Relaxed crystal structures

K2BaMnV2O8 (P-3m1), relaxed in HSE06:
{"group": "P-3m1", "cell": {"a": 5.721, "c": 7.376}, "sites": [["K", "2d", "1/3", "2/3", 0.3409], ["Ba", "1a", 0, 0, 0], ["Mn", "1b", 0, 0, 0.5], ["V", "2d", "1/3", "2/3", 0.7681], ["O", "2d", "1/3", "2/3", 0.9928], ["O", "6i", 0.1708, 0.8292, 0.6883]]}

Sr4V4O11 (Pm), relaxed in HSE06:
{"group": "Pm", "cell": {"a": 5.558, "b": 7.666, "c": 5.531, "beta": 90.71}, "sites": [["Sr", "2c", 0, 0.2287, 0], ["Sr", "2c", 0.4815, 0.2355, 0.5015], ["V", "1a", 0.5072, 0, 0.9935], ["V", "1a", 0.9899, 0, 0.5004], ["V", "1b", 0.4531, 0.5, 0.0159], ["V", "1b", 0.9841, 0.5, 0.4847], ["O", "1a", 0.2488, 0, 0.2489], ["O", "1a", 0.2419, 0, 0.7551], ["O", "1a", 0.7432, 0, 0.743], ["O", "1a", 0.7502, 0, 0.2463], ["O", "1b", 0.2001, 0.5, 0.213], ["O", "1b", 0.2507, 0.5, 0.7394], ["O", "1b", 0.6901, 0.5, 0.3288], ["O", "2c", 0.5392, 0.2772, 0.9756], ["O", "2c", 0.9896, 0.2443, 0.5072]]}

Ti2VO4 (Cc), relaxed in HSE06:
{"group": "Cc", "cell": {"a": 8.224, "b": 8.673, "c": 6.088, "beta": 132.48}, "sites": [["Ti", "4a", 0, 0.0014, 0], ["Ti", "4a", 0.2471, 0.2482, 0.492], ["V", "4a", 0.0054, 0.3729, 0.7453], ["O", "4a", 0.0265, 0.2442, 0.0487], ["O", "4a", 0.2255, 0.0071, 0.4692], ["O", "4a", 0.2752, 0.4884, 0.5345], ["O", "4a", 0.4636, 0.2619, 0.9342]]}

Sr4V4O11 (C2/c), relaxed in HSE06:
{"group": "C2/c", "cell": {"a": 15.077, "b": 7.732, "c": 11.006, "beta": 133.22}, "sites": [["Sr", "4e", 0, 0.0038, 0.25], ["Sr", "4e", 0, 0.4993, 0.25], ["Sr", "8f", 0.2449, 0.0004, 0.2464], ["V", "4c", 0.25, 0.25, 0], ["V", "4d", 0.25, 0.25, 0.5], ["V", "8f", 0, 0.239, 0.5007], ["O", "4a", 0, 0, 0], ["O", "8f", 0.1145, 0.2998, 0.5026], ["O", "8f", 0.1153, 0.301, 0.0036], ["O", "8f", 0.1214, 0.2522, 0.7464], ["O", "8f", 0.1223, 0.2531, 0.2466], ["O", "8f", 0.2269, 0.0001, 0.9989]]}
